Relaxed structures from a DFT study of an adlayer of NO on Mo(321)

They can include metastable forms and reference structures, such as a clean host or a free molecule. Learned potentials proposed many of the starting structures, and made any amorphous part.

A slab (Mo66N14O14), relaxed in rev-vdW-DF2 with the first 30 atoms held:
94
Lattice="9.9571 0 0 -1.9914 11.1768 0 0 0 25" pbc="T T F"
Mo 0 0 6
Mo 7.966 1.863 6
Mo 5.974 3.726 6
Mo 3.983 5.588 6
Mo 1.991 7.451 6
Mo 0 9.314 6
Mo 2.987 0.532 6.841
Mo 0.996 2.395 6.841
Mo 8.961 4.258 6.841
Mo 6.97 6.121 6.841
Mo 4.978 7.983 6.841
Mo 2.987 9.846 6.841
Mo 5.974 1.065 7.683
Mo 3.983 2.927 7.683
Mo 1.991 4.79 7.683
Mo 0 6.653 7.683
Mo 7.966 8.516 7.683
Mo 5.974 10.379 7.683
Mo 8.961 1.597 8.525
Mo 6.97 3.46 8.525
Mo 4.978 5.322 8.525
Mo 2.987 7.185 8.525
Mo 0.996 9.048 8.525
Mo -0.996 10.911 8.525
Mo 3.983 0.266 9.366
Mo 1.991 2.129 9.366
Mo 0 3.992 9.366
Mo 7.966 5.854 9.366
Mo 5.974 7.717 9.366
Mo 3.983 9.58 9.366
Mo 6.955 0.805 10.184
Mo 4.965 2.673 10.172
Mo 2.985 4.515 10.174
Mo 0.981 6.386 10.181
Mo -1.005 8.258 10.19
Mo 6.969 10.13 10.172
Mo 5.987 5.053 11.043
Mo 3.981 6.921 11.047
Mo 1.998 8.797 11.04
Mo -0.007 1.334 11.074
Mo 7.974 3.202 11.053
Mo 0.006 10.654 11.071
Mo 5.008 9.324 11.841
Mo 5 0.014 11.892
Mo 3.001 1.847 11.943
Mo 1.027 3.73 11.897
Mo -0.984 5.599 11.925
Mo 6.993 7.456 11.911
Mo 6.068 2.324 12.725
Mo 4.112 4.208 12.725
Mo 2.083 6.053 12.71
Mo 0.091 7.928 12.716
Mo 8.072 9.812 12.739
Mo 8.055 0.495 12.778
Mo 4.91 6.726 13.649
Mo 0.922 1.158 13.722
Mo 8.976 3.14 13.714
Mo 6.896 4.876 13.652
Mo 2.918 8.775 13.712
Mo 0.934 10.467 13.742
N 1.531 7.361 14.133
N 7.422 1.802 14.211
N 5.375 3.514 14.272
N 3.348 5.407 14.254
N -0.61 9.123 14.256
Mo 5.866 9.21 14.331
N 7.298 11.031 14.29
Mo 3.665 1.9 14.532
Mo 1.852 3.751 14.537
Mo 7.701 7.427 14.562
Mo -0.284 5.71 14.851
N 2.799 10.588 14.864
N 4.274 8.113 15.022
N 0.308 2.507 15.12
N 6.207 6.138 15.097
N 2.259 0.575 15.162
N 8.072 4.198 15.306
O 1.134 7.012 15.375
O 1.944 9.611 15.392
O 4.944 3.112 15.499
O 3.004 5.039 15.532
O -1.039 8.764 15.504
O 7.075 1.68 15.552
O 6.788 10.617 15.574
Mo 4.599 11.058 15.732
O 4.837 8.79 16.094
O 2.846 1.078 16.25
O 0.877 3.084 16.199
O 6.734 6.705 16.204
O 7.643 3.859 16.392
N -0.593 5.669 16.661
N 4.297 10.998 17.505
O -0.955 5.527 17.755
O 4.09 10.838 18.648

A slab (Mo66N14O14), relaxed in rev-vdW-DF2 with the first 30 atoms held:
94
Lattice="9.9571 0 0 -1.9914 11.1768 0 0 0 25" pbc="T T F"
Mo 0 0 6
Mo 7.966 1.863 6
Mo 5.974 3.726 6
Mo 3.983 5.588 6
Mo 1.991 7.451 6
Mo 0 9.314 6
Mo 2.987 0.532 6.841
Mo 0.996 2.395 6.841
Mo 8.961 4.258 6.841
Mo 6.97 6.121 6.841
Mo 4.978 7.983 6.841
Mo 2.987 9.846 6.841
Mo 5.974 1.065 7.683
Mo 3.983 2.927 7.683
Mo 1.991 4.79 7.683
Mo 0 6.653 7.683
Mo 7.966 8.516 7.683
Mo 5.974 10.379 7.683
Mo 8.961 1.597 8.525
Mo 6.97 3.46 8.525
Mo 4.978 5.322 8.525
Mo 2.987 7.185 8.525
Mo 0.996 9.048 8.525
Mo -0.996 10.911 8.525
Mo 3.983 0.266 9.366
Mo 1.991 2.129 9.366
Mo 0 3.992 9.366
Mo 7.966 5.854 9.366
Mo 5.974 7.717 9.366
Mo 3.983 9.58 9.366
Mo 6.961 0.8 10.176
Mo 4.971 2.67 10.177
Mo 2.982 4.541 10.178
Mo 0.99 6.399 10.192
Mo -1.005 8.255 10.182
Mo 6.96 10.12 10.178
Mo 0.001 1.328 11.032
Mo 7.965 3.193 11.041
Mo 0.018 10.644 11.037
Mo 5.982 5.051 11.079
Mo 4.001 6.905 11.085
Mo 2.016 8.775 11.051
Mo 2.964 1.878 11.844
Mo 5.003 0.019 11.922
Mo 0.97 3.733 11.863
Mo -0.988 5.614 11.917
Mo 6.997 7.457 11.909
Mo 5.008 9.307 11.909
Mo 8.072 0.476 12.733
Mo 6.084 2.324 12.708
Mo 4.044 4.158 12.711
Mo 2.074 6.024 12.74
Mo 0.143 7.932 12.733
Mo 8.089 9.784 12.725
Mo 0.918 1.164 13.636
Mo 8.894 3.025 13.658
Mo 2.988 8.579 13.696
Mo 0.97 10.49 13.685
Mo 6.922 4.888 13.848
Mo 4.985 6.718 13.831
N -0.555 9.136 14.243
N 7.365 1.688 14.272
N 5.14 3.245 14.28
N 3.147 5.055 14.316
N 1.451 7.259 14.269
N 7.384 10.982 14.255
Mo 5.758 0.023 14.54
Mo 3.743 1.817 14.477
Mo 1.712 3.679 14.541
Mo 5.767 9.376 14.517
Mo -0.232 5.638 14.556
Mo 7.808 7.531 14.557
N 4.346 8.12 15.147
N 2.301 9.884 15.098
N 8.365 4.333 15.154
O 3.834 5.695 15.248
N 6.423 6.304 15.217
N 2.111 0.352 15.253
N 0.125 2.214 15.258
O 5.822 3.837 15.255
O 6.947 1.296 15.517
O 1.05 6.854 15.51
O -0.924 8.746 15.508
O 6.993 10.585 15.504
O 4.897 8.679 16.227
O 2.822 10.458 16.197
N 3.548 2.111 16.309
N 1.544 4.095 16.336
O 8.898 4.846 16.266
O 6.994 6.864 16.291
O 1.812 0.073 16.393
O -0.209 1.93 16.389
O 3.364 2.051 17.457
O 1.443 4.194 17.489

A slab (Mo66N16O16), relaxed in rev-vdW-DF2 with the first 30 atoms held:
98
Lattice="9.9571 0 0 -1.9914 11.1768 0 0 0 25" pbc="T T F"
Mo 0 0 6
Mo 7.966 1.863 6
Mo 5.974 3.726 6
Mo 3.983 5.588 6
Mo 1.991 7.451 6
Mo 0 9.314 6
Mo 2.987 0.532 6.841
Mo 0.996 2.395 6.841
Mo 8.961 4.258 6.841
Mo 6.97 6.121 6.841
Mo 4.978 7.983 6.841
Mo 2.987 9.846 6.841
Mo 5.974 1.065 7.683
Mo 3.983 2.927 7.683
Mo 1.991 4.79 7.683
Mo 0 6.653 7.683
Mo 7.966 8.516 7.683
Mo 5.974 10.379 7.683
Mo 8.961 1.597 8.525
Mo 6.97 3.46 8.525
Mo 4.978 5.322 8.525
Mo 2.987 7.185 8.525
Mo 0.996 9.048 8.525
Mo -0.996 10.911 8.525
Mo 3.983 0.266 9.366
Mo 1.991 2.129 9.366
Mo 0 3.992 9.366
Mo 7.966 5.854 9.366
Mo 5.974 7.717 9.366
Mo 3.983 9.58 9.366
Mo 6.968 0.811 10.167
Mo 4.969 2.661 10.172
Mo 2.972 4.523 10.178
Mo 0.973 6.369 10.192
Mo -1.009 8.251 10.186
Mo 6.96 10.112 10.174
Mo 0.013 1.355 11.032
Mo 1.984 8.784 11.042
Mo 0 10.656 11.02
Mo 7.969 3.219 11.058
Mo 5.957 5.056 11.06
Mo 3.962 6.922 11.054
Mo 4.982 0.007 11.857
Mo 3.015 1.859 11.874
Mo 1.033 3.7 11.947
Mo 6.983 7.441 11.918
Mo 4.985 9.333 11.897
Mo -0.973 5.575 11.98
Mo 8.103 0.506 12.691
Mo 6.08 2.341 12.728
Mo 4.094 4.181 12.721
Mo 2.083 6.046 12.712
Mo 0.098 7.922 12.713
Mo 8.06 9.815 12.71
Mo 0.909 10.542 13.638
Mo 0.916 1.209 13.697
Mo 8.884 3.092 13.74
Mo 6.879 4.895 13.71
Mo 4.9 6.764 13.681
Mo 2.926 8.63 13.672
N 7.385 1.698 14.222
N 3.403 5.406 14.206
N 1.437 7.291 14.2
N -0.619 9.117 14.225
N 7.371 11.006 14.239
N 5.332 3.491 14.251
Mo 5.798 0.038 14.398
Mo 7.67 7.53 14.519
Mo 5.692 9.394 14.527
N 2.265 10.033 15.014
N 2.175 0.529 15.123
N 6.215 6.191 15.112
N 4.248 8.065 15.111
N 0.078 2.268 15.206
N 8.034 4.144 15.218
O 3.015 4.996 15.419
O 1.033 6.968 15.425
O 6.977 1.252 15.452
O 4.982 3.148 15.499
O -1.032 8.776 15.478
O 6.955 10.621 15.483
Mo -0.418 5.558 15.748
Mo 1.574 3.625 15.751
O 2.737 10.763 16.131
Mo 3.903 1.547 16.199
O 6.687 6.776 16.206
O 4.768 8.681 16.191
O 2.204 0.388 16.442
O 0.137 2.205 16.498
O 8.063 4.19 16.511
N 0.872 4.833 17.144
N -0.919 6.599 17.2
N 2.512 2.847 17.288
N 4.789 1.682 17.766
O 1.13 5.117 18.281
O -1.24 6.962 18.251
O 2.296 2.675 18.447
O 5.276 1.73 18.829

A slab (Mo66N16O16), relaxed in rev-vdW-DF2 with the first 30 atoms held:
98
Lattice="9.9571 0 0 -1.9914 11.1768 0 0 0 25" pbc="T T F"
Mo 0 0 6
Mo 7.966 1.863 6
Mo 5.974 3.726 6
Mo 3.983 5.588 6
Mo 1.991 7.451 6
Mo 0 9.314 6
Mo 2.987 0.532 6.841
Mo 0.996 2.395 6.841
Mo 8.961 4.258 6.841
Mo 6.97 6.121 6.841
Mo 4.978 7.983 6.841
Mo 2.987 9.846 6.841
Mo 5.974 1.065 7.683
Mo 3.983 2.927 7.683
Mo 1.991 4.79 7.683
Mo 0 6.653 7.683
Mo 7.966 8.516 7.683
Mo 5.974 10.379 7.683
Mo 8.961 1.597 8.525
Mo 6.97 3.46 8.525
Mo 4.978 5.322 8.525
Mo 2.987 7.185 8.525
Mo 0.996 9.048 8.525
Mo -0.996 10.911 8.525
Mo 3.983 0.266 9.366
Mo 1.991 2.129 9.366
Mo 0 3.992 9.366
Mo 7.966 5.854 9.366
Mo 5.974 7.717 9.366
Mo 3.983 9.58 9.366
Mo 6.959 0.809 10.185
Mo 4.967 2.655 10.197
Mo 2.974 4.512 10.189
Mo 0.979 6.375 10.19
Mo -1.002 8.256 10.178
Mo 6.97 10.127 10.163
Mo 3.974 6.92 11.031
Mo 1.988 8.788 11.025
Mo 0.016 10.65 11.034
Mo 0.01 1.342 11.056
Mo 7.97 3.2 11.06
Mo 5.972 5.051 11.051
Mo 4.991 0.015 11.936
Mo 3.013 1.872 11.917
Mo 1.024 3.728 11.931
Mo -0.974 5.584 11.928
Mo 6.993 7.461 11.883
Mo 5.013 9.33 11.851
Mo 8.079 0.472 12.722
Mo 4.07 4.173 12.749
Mo 2.076 6.033 12.729
Mo 0.087 7.893 12.719
Mo 8.088 9.79 12.711
Mo 6.052 2.292 12.77
Mo 4.925 6.783 13.627
Mo 2.943 8.673 13.59
Mo 0.872 10.482 13.619
Mo 0.907 1.187 13.659
Mo 8.885 3.084 13.708
Mo 6.91 4.897 13.656
N 7.432 1.679 14.236
N 3.467 5.473 14.222
N 1.494 7.326 14.176
N 7.366 10.97 14.246
N 5.45 3.591 14.258
N -0.618 9.086 14.261
Mo 5.731 9.368 14.447
Mo 7.666 7.498 14.516
Mo 3.655 1.861 14.742
Mo 3.661 11.175 14.669
Mo 1.663 3.765 14.811
Mo -0.348 5.673 14.909
N 4.234 8.105 15.031
N 6.19 6.198 15.071
N 2.151 9.763 15.21
N 2.136 0.342 15.28
N 0.064 2.152 15.294
N 7.946 4.019 15.294
O 7.012 1.235 15.446
O 3.039 5.144 15.446
O 1.058 7.007 15.405
O 5.012 3.237 15.464
O -1.049 8.729 15.5
O 6.96 10.55 15.477
O 4.688 8.805 16.104
N 4.585 0.745 16.207
O 6.644 6.808 16.17
N 2.575 2.56 16.254
O 1.88 9.363 16.336
O -0.269 1.8 16.408
O 7.563 3.698 16.398
N 0.665 4.281 16.39
O -0.206 11.161 16.39
N -1.005 5.947 16.607
O 4.534 0.496 17.365
O 2.416 2.322 17.406
O 0.433 3.98 17.508
O 8.67 5.831 17.721

A slab (Mo66N16O16), relaxed in rev-vdW-DF2 with the first 30 atoms held:
98
Lattice="9.9571 0 0 -1.9914 11.1768 0 0 0 25" pbc="T T F"
Mo 0 0 6
Mo 7.966 1.863 6
Mo 5.974 3.726 6
Mo 3.983 5.588 6
Mo 1.991 7.451 6
Mo 0 9.314 6
Mo 2.987 0.532 6.841
Mo 0.996 2.395 6.841
Mo 8.961 4.258 6.841
Mo 6.97 6.121 6.841
Mo 4.978 7.983 6.841
Mo 2.987 9.846 6.841
Mo 5.974 1.065 7.683
Mo 3.983 2.927 7.683
Mo 1.991 4.79 7.683
Mo 0 6.653 7.683
Mo 7.966 8.516 7.683
Mo 5.974 10.379 7.683
Mo 8.961 1.597 8.525
Mo 6.97 3.46 8.525
Mo 4.978 5.322 8.525
Mo 2.987 7.185 8.525
Mo 0.996 9.048 8.525
Mo -0.996 10.911 8.525
Mo 3.983 0.266 9.366
Mo 1.991 2.129 9.366
Mo 0 3.992 9.366
Mo 7.966 5.854 9.366
Mo 5.974 7.717 9.366
Mo 3.983 9.58 9.366
Mo 6.959 0.818 10.174
Mo 4.957 2.671 10.187
Mo 2.978 4.522 10.196
Mo 0.983 6.374 10.195
Mo -0.997 8.266 10.164
Mo 6.965 10.134 10.163
Mo 0.009 1.354 11.031
Mo 7.939 3.199 11.04
Mo 2.015 8.78 11.039
Mo 0.032 10.662 11.034
Mo 5.941 5.041 11.107
Mo 3.975 6.887 11.103
Mo 6.991 7.471 11.82
Mo 5.033 -0.001 11.88
Mo 3.016 1.851 11.893
Mo 0.958 3.72 11.922
Mo -1.001 5.625 11.913
Mo 5.022 9.322 11.887
Mo 8.067 0.512 12.706
Mo 0.136 7.935 12.694
Mo 8.094 9.844 12.682
Mo 5.973 2.339 12.768
Mo 3.952 4.165 12.81
Mo 2.017 6.031 12.761
Mo 8.873 3.116 13.626
Mo 3.023 8.62 13.641
Mo 0.925 1.23 13.666
Mo 6.938 4.899 13.715
Mo 0.957 10.548 13.693
Mo 4.974 6.752 13.791
N 7.335 1.689 14.223
N 1.447 7.319 14.232
N -0.51 9.153 14.181
N 7.397 11.028 14.207
Mo 7.747 7.568 14.306
N 5.093 3.299 14.376
N 2.973 5.094 14.402
Mo 5.793 0.05 14.513
Mo 5.817 9.407 14.536
N 8.697 4.65 15.008
N 2.094 0.458 15.136
Mo 3.629 1.976 15.07
N 0.05 2.311 15.11
Mo 1.47 3.922 15.081
N 6.486 6.285 15.105
N 4.383 8.154 15.118
N 2.307 9.911 15.061
O 5.954 3.866 15.235
O 3.797 5.774 15.198
O -0.951 8.674 15.426
O 7.101 1.269 15.486
O 1.219 7.164 15.544
O 7.071 10.625 15.483
Mo -0.576 6.34 16.199
O 7.205 6.838 16.17
O 4.976 8.663 16.217
O 2.874 10.258 16.188
O 0.331 2.687 16.319
N 3.093 3.444 16.299
O 2.327 0.765 16.358
O 8.473 4.552 16.351
N 4.83 1.548 16.451
N 1.014 5.014 16.785
O 3.544 3.914 17.299
O 5.311 1.5 17.504
O 1.259 4.818 17.934
N -0.471 7.1 17.853
O -0.441 7.466 18.963

A slab (Mo66N16O16), relaxed in rev-vdW-DF2 with the first 30 atoms held:
98
Lattice="9.9571 0 0 -1.9914 11.1768 0 0 0 25" pbc="T T F"
Mo 0 0 6
Mo 7.966 1.863 6
Mo 5.974 3.726 6
Mo 3.983 5.588 6
Mo 1.991 7.451 6
Mo 0 9.314 6
Mo 2.987 0.532 6.841
Mo 0.996 2.395 6.841
Mo 8.961 4.258 6.841
Mo 6.97 6.121 6.841
Mo 4.978 7.983 6.841
Mo 2.987 9.846 6.841
Mo 5.974 1.065 7.683
Mo 3.983 2.927 7.683
Mo 1.991 4.79 7.683
Mo 0 6.653 7.683
Mo 7.966 8.516 7.683
Mo 5.974 10.379 7.683
Mo 8.961 1.597 8.525
Mo 6.97 3.46 8.525
Mo 4.978 5.322 8.525
Mo 2.987 7.185 8.525
Mo 0.996 9.048 8.525
Mo -0.996 10.911 8.525
Mo 3.983 0.266 9.366
Mo 1.991 2.129 9.366
Mo 0 3.992 9.366
Mo 7.966 5.854 9.366
Mo 5.974 7.717 9.366
Mo 3.983 9.58 9.366
Mo 6.968 0.815 10.181
Mo 4.963 2.653 10.192
Mo 2.974 4.511 10.189
Mo 0.977 6.374 10.19
Mo -1.002 8.259 10.181
Mo 6.968 10.131 10.175
Mo 5.973 5.052 11.045
Mo 3.976 6.917 11.015
Mo 1.992 8.791 11.031
Mo 0.01 10.651 11.046
Mo 0.02 1.343 11.065
Mo 7.969 3.191 11.057
Mo 5.001 0.01 11.898
Mo 3.022 1.864 11.931
Mo 1.017 3.72 11.937
Mo -0.957 5.585 11.922
Mo 6.995 7.468 11.883
Mo 5.016 9.331 11.867
Mo 8.078 0.48 12.736
Mo 4.057 4.164 12.735
Mo 2.07 6.028 12.725
Mo 0.097 7.915 12.72
Mo 8.068 9.795 12.722
Mo 6.054 2.319 12.769
Mo 6.945 4.906 13.63
Mo 4.928 6.768 13.604
Mo 2.971 8.636 13.581
Mo 0.918 1.188 13.698
Mo 8.873 3.07 13.71
Mo 0.907 10.522 13.702
N 5.459 3.64 14.231
N 3.459 5.461 14.21
N 1.507 7.342 14.178
N 7.368 1.652 14.272
N -0.609 9.102 14.25
N 7.36 10.966 14.268
Mo 5.749 0.005 14.518
Mo 7.67 7.49 14.502
Mo 5.708 9.354 14.517
Mo 1.657 3.78 14.811
Mo 3.677 1.857 14.894
Mo -0.316 5.696 14.905
N 6.208 6.18 15.048
N 2.261 9.851 15.047
N 4.265 8.034 15.05
N 2.095 0.324 15.331
N 0.029 2.151 15.302
N 7.955 4.022 15.282
O 5.021 3.347 15.443
O 3.043 5.146 15.442
O 1.087 7.056 15.419
O 7.035 1.202 15.504
O -1.045 8.729 15.486
O 6.965 10.543 15.505
O 6.674 6.745 16.159
O 4.806 8.579 16.155
O 2.741 10.148 16.213
N 2.493 2.591 16.299
O -0.299 1.825 16.424
O 7.568 3.725 16.391
N 0.637 4.325 16.374
O -0.243 11.128 16.435
N 4.576 1.175 16.451
N -0.99 6.014 16.589
O 2.287 2.348 17.447
O 5.019 1.269 17.517
O 0.413 4.051 17.502
O 8.728 5.953 17.718

A slab (Mo66N18O18), relaxed in rev-vdW-DF2 with the first 30 atoms held:
102
Lattice="9.9571 0 0 -1.9914 11.1768 0 0 0 25" pbc="T T F"
Mo 0 0 6
Mo 7.966 1.863 6
Mo 5.974 3.726 6
Mo 3.983 5.588 6
Mo 1.991 7.451 6
Mo 0 9.314 6
Mo 2.987 0.532 6.841
Mo 0.996 2.395 6.841
Mo 8.961 4.258 6.841
Mo 6.97 6.121 6.841
Mo 4.978 7.983 6.841
Mo 2.987 9.846 6.841
Mo 5.974 1.065 7.683
Mo 3.983 2.927 7.683
Mo 1.991 4.79 7.683
Mo 0 6.653 7.683
Mo 7.966 8.516 7.683
Mo 5.974 10.379 7.683
Mo 8.961 1.597 8.525
Mo 6.97 3.46 8.525
Mo 4.978 5.322 8.525
Mo 2.987 7.185 8.525
Mo 0.996 9.048 8.525
Mo -0.996 10.911 8.525
Mo 3.983 0.266 9.366
Mo 1.991 2.129 9.366
Mo 0 3.992 9.366
Mo 7.966 5.854 9.366
Mo 5.974 7.717 9.366
Mo 3.983 9.58 9.366
Mo 6.956 0.8 10.187
Mo 4.964 2.663 10.187
Mo 2.973 4.525 10.187
Mo 0.981 6.388 10.187
Mo -1.01 8.251 10.186
Mo 6.956 10.114 10.186
Mo 0 1.333 11.04
Mo 7.966 3.196 11.04
Mo 5.975 5.059 11.04
Mo 3.983 6.922 11.04
Mo 1.992 8.785 11.04
Mo 0 10.647 11.04
Mo 5.006 0.013 11.902
Mo 3.015 1.876 11.902
Mo 1.023 3.739 11.902
Mo -0.968 5.602 11.902
Mo 6.997 7.465 11.902
Mo 5.006 9.327 11.902
Mo 8.045 0.449 12.735
Mo 6.053 2.312 12.735
Mo 4.062 4.175 12.735
Mo 2.07 6.038 12.735
Mo 0.079 7.9 12.735
Mo 8.045 9.763 12.735
Mo 0.896 1.198 13.595
Mo 8.861 3.061 13.595
Mo 6.87 4.923 13.595
Mo 4.878 6.786 13.595
Mo 2.887 8.649 13.595
Mo 0.896 10.512 13.595
N 7.429 1.711 14.23
N 5.437 3.574 14.23
N 3.446 5.437 14.23
N 1.454 7.3 14.23
N -0.537 9.163 14.23
N 7.429 11.025 14.23
Mo 5.66 0.009 14.714
Mo 3.668 1.871 14.715
Mo 1.677 3.735 14.715
Mo -0.315 5.598 14.715
Mo 7.651 7.46 14.714
Mo 5.66 9.323 14.714
N 2.187 0.354 15.264
N 0.195 2.218 15.264
N 8.161 4.08 15.264
N 6.169 5.943 15.264
N 4.178 7.806 15.264
N 2.186 9.669 15.264
O 7.014 1.349 15.445
O 5.022 3.212 15.445
O 3.031 5.074 15.445
O 1.039 6.938 15.445
O -0.952 8.8 15.445
O 7.014 10.663 15.445
N 4.566 0.721 16.233
N 2.573 2.583 16.233
N 0.582 4.447 16.233
N 8.547 6.309 16.233
N 6.556 8.172 16.233
N 4.565 10.034 16.233
O 1.798 0.014 16.365
O -0.194 1.877 16.365
O 7.772 3.74 16.365
O 5.78 5.603 16.365
O 3.789 7.465 16.365
O 1.798 9.328 16.365
O 4.354 0.503 17.375
O 2.362 2.365 17.375
O 0.371 4.229 17.375
O 8.336 6.091 17.375
O 6.345 7.954 17.375
O 4.354 9.816 17.375

A slab (Mo66N18O18), relaxed in rev-vdW-DF2 with the first 30 atoms held:
102
Lattice="9.9571 0 0 -1.9914 11.1768 0 0 0 25" pbc="T T F"
Mo 0 0 6
Mo 7.966 1.863 6
Mo 5.974 3.726 6
Mo 3.983 5.588 6
Mo 1.991 7.451 6
Mo 0 9.314 6
Mo 2.987 0.532 6.841
Mo 0.996 2.395 6.841
Mo 8.961 4.258 6.841
Mo 6.97 6.121 6.841
Mo 4.978 7.983 6.841
Mo 2.987 9.846 6.841
Mo 5.974 1.065 7.683
Mo 3.983 2.927 7.683
Mo 1.991 4.79 7.683
Mo 0 6.653 7.683
Mo 7.966 8.516 7.683
Mo 5.974 10.379 7.683
Mo 8.961 1.597 8.525
Mo 6.97 3.46 8.525
Mo 4.978 5.322 8.525
Mo 2.987 7.185 8.525
Mo 0.996 9.048 8.525
Mo -0.996 10.911 8.525
Mo 3.983 0.266 9.366
Mo 1.991 2.129 9.366
Mo 0 3.992 9.366
Mo 7.966 5.854 9.366
Mo 5.974 7.717 9.366
Mo 3.983 9.58 9.366
Mo 6.955 0.798 10.181
Mo 4.971 2.674 10.171
Mo 2.982 4.536 10.186
Mo 0.981 6.394 10.192
Mo -1.01 8.249 10.192
Mo 6.953 10.112 10.19
Mo -0.013 1.337 11.028
Mo 7.972 3.194 11.034
Mo 3.996 6.919 11.047
Mo 1.993 8.784 11.043
Mo -0.007 10.642 11.038
Mo 5.989 5.054 11.104
Mo 2.984 1.865 11.83
Mo 4.996 0.019 11.903
Mo 1.019 3.754 11.89
Mo -0.978 5.612 11.925
Mo 7.008 7.457 11.919
Mo 5.015 9.325 11.899
Mo 8.025 0.47 12.729
Mo 6.021 2.312 12.682
Mo 4.026 4.159 12.71
Mo 2.086 6.046 12.743
Mo 0.085 7.897 12.745
Mo 8.04 9.781 12.743
Mo 0.883 1.225 13.581
Mo 8.87 3.095 13.595
Mo 4.931 6.782 13.62
Mo 2.916 8.663 13.597
Mo 0.891 10.504 13.588
Mo 6.88 4.922 13.724
N 7.434 1.772 14.207
N 3.492 5.441 14.217
N 1.482 7.312 14.233
N -0.547 9.164 14.236
N 7.414 11.064 14.225
N 5.048 3.123 14.289
Mo 3.586 1.802 14.559
Mo 5.659 0.031 14.71
Mo 1.696 3.745 14.694
Mo 7.694 7.518 14.723
Mo 5.661 9.37 14.724
Mo -0.273 5.624 14.764
O 5.778 3.814 15.123
N 2.177 9.704 15.247
N 2.112 0.352 15.256
N 0.223 2.265 15.263
N 8.337 4.135 15.349
N 6.226 6.169 15.346
N 4.196 7.829 15.259
O 6.98 1.417 15.409
O 3.105 5.036 15.426
O 7.004 10.745 15.449
O 1.085 6.968 15.462
O -0.908 8.838 15.479
N 4.587 0.812 16.184
N 2.702 2.597 16.171
N 4.535 10.066 16.226
N 0.686 4.491 16.259
N 8.6 6.384 16.272
N 6.663 8.384 16.251
O 1.747 0.033 16.368
O -0.142 1.914 16.37
O 7.961 3.759 16.439
O 3.812 7.485 16.364
O 1.79 9.383 16.356
O 5.841 5.859 16.459
O 4.369 0.653 17.335
O 2.522 2.418 17.327
O 0.529 4.3 17.414
O 8.365 6.17 17.408
O 6.662 8.366 17.431
O 4.301 9.836 17.363
